Relaxed surfaces of MgSc8S14Se2H6 (C2)

Miller indices refer to the conventional cell with roughly a = 10.9 Å, b = 10.6 Å, c = 10.9 Å, beta = 89.2°. A slab's termination, or an adsorbate's site, needn't be the most stable one. Unless it was free, the lattice is the bulk crystal's, which may come from another functional.

A (001) slab (6 H, 1 Mg, 14 S, 8 Sc and 2 Se atoms), relaxed in r2SCAN:
31
Lattice="7.6032 0 0 0.1936 7.6007 0 0 0 23.9037" pbc="T T F"
S 1.926 7.467 7.206
H 3.238 3.713 7.659
Se 6.11 3.751 7.843
H 3.13 7.385 7.805
S 6.265 7.584 7.799
S 1.936 3.701 8.022
Sc 0.127 1.675 8.112
Sc 0.194 5.781 8.093
H 4.167 0.846 9.979
Sc 5.946 3.783 10.47
S 0.226 1.965 10.591
S 0.257 5.518 10.587
S 4.047 1.947 10.748
Sc 2.138 3.769 10.712
S 4.046 5.412 10.688
Mg 0.238 7.555 11.952
S 5.747 3.605 13.156
S 2.283 3.693 13.215
Sc 3.974 5.559 13.192
S 5.827 7.425 13.313
S 2.274 7.485 13.317
Sc 3.864 1.753 13.433
H 6.845 3.457 13.925
Sc 6.119 7.516 15.792
Sc 2.013 7.554 15.811
S 4.048 5.76 15.882
S 0.055 1.531 16.104
Se 3.892 1.588 16.061
H 0.335 4.66 16.099
H 4.002 4.459 16.245
S 0.283 5.866 16.698

A (010) slab (12 H, 2 Mg, 28 S, 16 Sc and 4 Se atoms), relaxed in r2SCAN with the first 31 atoms held:
62
Lattice="10.8886 0 0 -0.2083 10.9003 0 0 0 23.8667" pbc="T T F"
S 6.642 1.185 10.135
Sc 1.383 4.015 10.119
Sc 9.297 6.886 10.119
S 4.039 9.715 10.135
S 1.417 1.438 10.239
Sc 3.986 1.472 10.188
Se 3.998 4.087 10.197
S 9.623 4.239 10.177
S 1.058 6.661 10.177
Se 6.682 6.813 10.197
Sc 6.694 9.428 10.188
S 9.263 9.463 10.239
H 7.386 1.88 11.013
H 3.294 9.021 11.013
H 8.959 3.53 11.109
H 1.721 7.37 11.109
Sc 1.324 1.201 12.803
S 3.951 1.463 12.777
S 1.492 3.862 12.757
Sc 4.142 4.094 12.823
Sc 6.538 6.807 12.823
S 9.188 7.038 12.757
S 6.73 9.438 12.777
Sc 9.356 9.699 12.803
S 9.678 1.277 12.97
S 6.629 4.254 12.977
S 4.051 6.646 12.977
S 1.003 9.623 12.97
H 0.675 4.502 13.617
H 10.006 6.398 13.617
Mg 5.444 0 14.085
S 7.224 3.597 6.56
S 3.456 7.303 6.56
H 6.321 4.488 7.002
H 4.359 6.412 7.002
S 9.377 1.488 7.542
S 1.303 9.413 7.542
Sc 6.861 1.224 7.628
Sc 3.819 9.676 7.628
S 4.289 1.256 7.658
Sc 9.558 3.984 7.654
S 1.156 4.318 7.653
S 9.525 6.582 7.653
Sc 1.122 6.917 7.654
S 6.391 9.645 7.658
Mg 0 0 8.725
Sc 9.286 1.53 15.376
Sc 6.892 3.888 15.372
Sc 3.789 7.012 15.372
Sc 1.394 9.37 15.376
S 1.12 1.128 15.516
S 4.226 4.307 15.546
S 6.454 6.593 15.546
S 9.56 9.773 15.516
S 6.832 1.421 15.572
S 3.849 9.48 15.572
Se 9.351 3.978 15.944
Se 1.329 6.922 15.944
H 1.95 1.985 16.122
H 8.73 8.915 16.122
H 3.402 3.499 16.224
H 7.279 7.401 16.224

A (20-1) slab (18 H, 3 Mg, 42 S, 24 Sc and 6 Se atoms), relaxed in r2SCAN with the first 35 atoms held:
93
Lattice="10.6148 0 0 5.3074 12.2788 0 0 0 29.0539" pbc="T T F"
H 5.732 6.087 11.856
H 13.643 8.998 11.938
H 3.028 0.775 12.283
H 5.732 3.686 12.365
S 9.11 9.149 12.607
S 11.679 3.231 12.704
S 6.591 2.742 12.796
Sc 9.229 2.927 12.77
Sc 6.545 9.316 12.798
S 14.521 9.272 12.919
S 9.172 5.427 13.699
Sc 11.832 5.539 13.798
Se 3.845 5.478 13.929
S 11.879 11.758 13.874
Sc 14.468 11.751 13.91
S 6.379 11.464 14.04
H 2.932 1.516 14.44
Mg 10.571 9.772 14.527
H 8.239 5.75 14.614
S 6.379 8.081 15.014
Se 9.152 1.788 15.125
Sc 3.853 7.794 15.144
S 11.879 7.786 15.18
Sc 6.525 1.727 15.256
S 3.864 1.839 15.355
S 14.521 10.273 16.135
S 6.371 4.035 16.349
Sc 3.922 4.339 16.284
S 11.898 4.524 16.258
Sc 6.545 10.229 16.255
S 9.11 10.396 16.447
H 11.039 3.58 16.689
H 8.335 6.491 16.771
H 13.643 10.547 17.116
H 11.039 1.18 17.198
H 9.013 0.803 7.269
S 5.832 6.241 7.55
S 14.313 11.793 7.663
S 11.963 5.29 7.895
S 9.351 11.713 8.01
H 11.464 6.515 8.163
Sc 11.786 11.82 8.338
Sc 3.7 5.966 8.55
S 3.831 8.435 8.873
Se 9.046 7.943 9.03
S 1.325 1.9 9.094
Sc 6.409 8.001 9.088
Sc 3.77 1.632 9.258
S 6.367 1.717 9.304
H 8.327 3.975 9.543
Mg 10.523 0.005 9.629
H 13.81 8.871 9.974
Sc 9.135 10.292 10.177
Se 3.912 4.111 10.29
Sc 11.856 4.107 10.328
S 6.556 10.308 10.32
S 11.722 10.533 10.363
S 9.2 4.331 10.502
S 3.954 0.356 11.418
Sc 9.287 6.852 11.421
S 6.607 7.012 11.43
Sc 6.59 0.482 11.531
S 11.713 6.5 11.478
S 9.126 0.617 11.63
S 3.819 6.649 17.424
Sc 11.897 6.785 17.523
S 1.299 0.254 17.624
Sc 3.98 0.415 17.632
S 6.406 0.766 17.576
S 9.261 6.91 17.636
S 3.893 2.935 18.552
Sc 6.548 3.159 18.726
S 11.722 9.012 18.691
S 6.556 9.237 18.734
Se 9.219 3.155 18.763
Sc 9.135 9.253 18.877
H 13.81 10.673 19.08
Mg 5.215 7.261 19.425
H 3.02 3.291 19.511
S 11.674 5.549 19.75
Sc 9.077 5.634 19.796
S 6.632 5.366 19.96
Sc 6.409 11.544 19.966
Se 9.046 11.601 20.024
S 14.446 11.11 20.181
Sc 9.008 1.3 20.504
Sc 11.786 7.725 20.716
H 6.156 0.751 20.891
S 9.351 7.832 21.044
S 6.656 1.976 21.159
S 3.698 7.752 21.391
S 0.525 1.026 21.504
H 3.706 6.463 21.785
